Relaxed structures: CaNbB4

In CaNbB4, every Ca atom was replaced by Sr, Ba or La. Each began in the structure of CaNbB4, and the atoms and the lattice relaxed within its symmetry.

CaNbB4 (P6/mmm), relaxed in PBEsol (VASP):
{"group": "P6/mmm", "cell": {"a": 3.097, "c": 7.414}, "sites": [["B", "4h", "1/3", "2/3", 0.2766], ["Ca", "1a", 0, 0, 0], ["Nb", "1b", 0, 0, 0.5]]}

CaNbB4 (P6/mmm), relaxed in LDA (Quantum ESPRESSO):
{"group": "P6/mmm", "cell": {"a": 3.074, "c": 7.353}, "sites": [["B", "4h", "1/3", "2/3", 0.2757], ["Ca", "1a", 0, 0, 0], ["Nb", "1b", 0, 0, 0.5]]}

CaNbB4 (P6/mmm), relaxed in TM (VASP):
{"group": "P6/mmm", "cell": {"a": 3.1, "c": 7.43}, "sites": [["B", "4h", "1/3", "2/3", 0.2762], ["Ca", "1a", 0, 0, 0], ["Nb", "1b", 0, 0, 0.5]]}

CaNbB4 (P6/mmm), relaxed in HSE06 (VASP):
{"group": "P6/mmm", "cell": {"a": 3.101, "c": 7.464}, "sites": [["B", "4h", "1/3", "2/3", 0.2774], ["Ca", "1a", 0, 0, 0], ["Nb", "1b", 0, 0, 0.5]]}

SrNbB4 (P6/mmm), relaxed in LDA (Quantum ESPRESSO):
{"group": "P6/mmm", "cell": {"a": 3.095, "c": 7.755}, "sites": [["B", "4h", "1/3", "2/3", 0.2889], ["Nb", "1b", 0, 0, 0.5], ["Sr", "1a", 0, 0, 0]]}

SrNbB4 (P6/mmm), relaxed in r2SCAN (VASP):
{"group": "P6/mmm", "cell": {"a": 3.134, "c": 7.894}, "sites": [["B", "4h", "1/3", "2/3", 0.2894], ["Nb", "1b", 0, 0, 0.5], ["Sr", "1a", 0, 0, 0]]}

SrNbB4 (P6/mmm), relaxed in TM (VASP):
{"group": "P6/mmm", "cell": {"a": 3.123, "c": 7.814}, "sites": [["B", "4h", "1/3", "2/3", 0.2887], ["Nb", "1b", 0, 0, 0.5], ["Sr", "1a", 0, 0, 0]]}

BaNbB4 (P6/mmm), relaxed in LDA (Quantum ESPRESSO):
{"group": "P6/mmm", "cell": {"a": 3.111, "c": 8.212}, "sites": [["B", "4h", "1/3", "2/3", 0.3021], ["Ba", "1a", 0, 0, 0], ["Nb", "1b", 0, 0, 0.5]]}

BaNbB4 (P6/mmm), relaxed in r2SCAN (VASP):
{"group": "P6/mmm", "cell": {"a": 3.143, "c": 8.36}, "sites": [["B", "4h", "1/3", "2/3", 0.3022], ["Ba", "1a", 0, 0, 0], ["Nb", "1b", 0, 0, 0.5]]}

BaNbB4 (P6/mmm), relaxed in TM (VASP):
{"group": "P6/mmm", "cell": {"a": 3.13, "c": 8.232}, "sites": [["B", "4h", "1/3", "2/3", 0.3002], ["Ba", "1a", 0, 0, 0], ["Nb", "1b", 0, 0, 0.5]]}

LaNbB4 (P6/mmm), relaxed in LDA (Quantum ESPRESSO):
{"group": "P6/mmm", "cell": {"a": 3.113, "c": 7.706}, "sites": [["B", "4h", "1/3", "2/3", 0.2882], ["La", "1a", 0, 0, 0], ["Nb", "1b", 0, 0, 0.5]]}

LaNbB4 (P6/mmm), relaxed in r2SCAN (VASP):
{"group": "P6/mmm", "cell": {"a": 3.149, "c": 7.833}, "sites": [["B", "4h", "1/3", "2/3", 0.2886], ["La", "1a", 0, 0, 0], ["Nb", "1b", 0, 0, 0.5]]}

LaNbB4 (P6/mmm), relaxed in TM (VASP):
{"group": "P6/mmm", "cell": {"a": 3.138, "c": 7.729}, "sites": [["B", "4h", "1/3", "2/3", 0.2871], ["La", "1a", 0, 0, 0], ["Nb", "1b", 0, 0, 0.5]]}

LaNbB4 (P6/mmm), relaxed in HSE06 (VASP):
{"group": "P6/mmm", "cell": {"a": 3.145, "c": 7.749}, "sites": [["B", "4h", "1/3", "2/3", 0.2882], ["La", "1a", 0, 0, 0], ["Nb", "1b", 0, 0, 0.5]]}

BaNbB4 (P6/mmm), held on the lattice of CaNbB4, relaxed in PBEsol (VASP):
{"group": "P6/mmm", "cell": {"a": 3.097, "c": 7.414}, "sites": [["B", "4h", "1/3", "2/3", 0.2959], ["Ba", "1a", 0, 0, 0], ["Nb", "1b", 0, 0, 0.5]]}

BaNbB4 (P6/mmm), held on the lattice of CaNbB4, relaxed in LDA (Quantum ESPRESSO):
{"group": "P6/mmm", "cell": {"a": 3.074, "c": 7.353}, "sites": [["B", "4h", "1/3", "2/3", 0.2966], ["Ba", "1a", 0, 0, 0], ["Nb", "1b", 0, 0, 0.5]]}

BaNbB4 (P6/mmm), held on the lattice of CaNbB4, relaxed in r2SCAN (VASP):
{"group": "P6/mmm", "cell": {"a": 3.11, "c": 7.498}, "sites": [["B", "4h", "1/3", "2/3", 0.2968], ["Ba", "1a", 0, 0, 0], ["Nb", "1b", 0, 0, 0.5]]}

BaNbB4 (P6/mmm), held on the lattice of CaNbB4, relaxed in TM (VASP):
{"group": "P6/mmm", "cell": {"a": 3.099, "c": 7.427}, "sites": [["B", "4h", "1/3", "2/3", 0.2955], ["Ba", "1a", 0, 0, 0], ["Nb", "1b", 0, 0, 0.5]]}
